Relaxed crystal structures

Tl2ZnBr4 (P21), relaxed in r2SCAN+rVV10:
{"group": "P2_1", "cell": {"a": 6.904, "b": 7.274, "c": 9.387, "beta": 109.9}, "sites": [["Tl", "2a", 0.1953, 0.265, 0.536], ["Tl", "2a", 0.2916, 0.2646, 0.0858], ["Zn", "2a", 0.201, 0.7577, 0.283], ["Br", "2a", 0.3733, 0.7512, 0.5537], ["Br", "2a", -0.0256, 0.0183, 0.2163], ["Br", "2a", -0.033, 0.5019, 0.2129], ["Br", "2a", 0.4293, 0.7555, 0.1416]]}

Tl2HgBr4 (P21), relaxed in r2SCAN+rVV10:
{"group": "P2_1", "cell": {"a": 7.538, "b": 7.539, "c": 8.717, "beta": 107.22}, "sites": [["Tl", "2a", 0.2292, 0.265, 0.5608], ["Tl", "2a", 0.2416, 0.2765, 0.0589], ["Hg", "2a", 0.2364, 0.7358, 0.3085], ["Br", "2a", 0.4294, 0.6791, 0.6073], ["Br", "2a", 0.011, 0.011, 0.2494], ["Br", "2a", -0.0362, 0.4875, 0.2355], ["Br", "2a", 0.4224, 0.6965, 0.1009]]}

Tl2HgBr4 (Pbam), relaxed in r2SCAN+rVV10:
{"group": "Pbam", "cell": {"a": 8.488, "b": 12.276, "c": 4.42}, "sites": [["Hg", "2a", 0, 0, 0], ["Tl", "4h", 0.0859, 0.3278, 0.5], ["Br", "4h", 0.2111, 0.0687, 0.5], ["Br", "4g", 0.37, 0.3044, 0]]}

Tl2PbBr4 (I-42d), relaxed in r2SCAN+rVV10:
{"group": "I-42d", "cell": {"a": 9.475, "c": 9.815}, "sites": [["Pb", "4a", 0, 0, 0], ["Tl", "8d", 0.3856, 0.25, 0.125], ["Br", "16e", 0.0697, 0.3137, -0.0431]]}

Tl2PbBr4 (Cc), relaxed in r2SCAN+rVV10:
{"group": "Cc", "cell": {"a": 9.92, "b": 13.317, "c": 7.951, "beta": 122}, "sites": [["Pb", "4a", 0, 0.8778, 0.04], ["Tl", "4a", 0.1537, 0.7995, 0.6462], ["Tl", "4a", 0.5368, 0.9394, 0.3817], ["Br", "4a", 0.2147, 0.9962, 0.4013], ["Br", "4a", 0.8098, 0.7512, 0.6354], ["Br", "4a", 0.01, 0.6846, 0.2356], ["Br", "4a", 0.8137, 0.0638, 0.7519]]}

Ag2HgBr4 (Fd-3m), relaxed in r2SCAN+rVV10:
{"group": "Fd-3m", "origin": 2, "cell": {"a": 11.654}, "sites": [["Hg", "8a", 0.125, 0.125, 0.125], ["Ag", "16d", 0.5, 0.5, 0.5], ["Br", "32e", 0.2565, 0.2565, 0.2565]]}
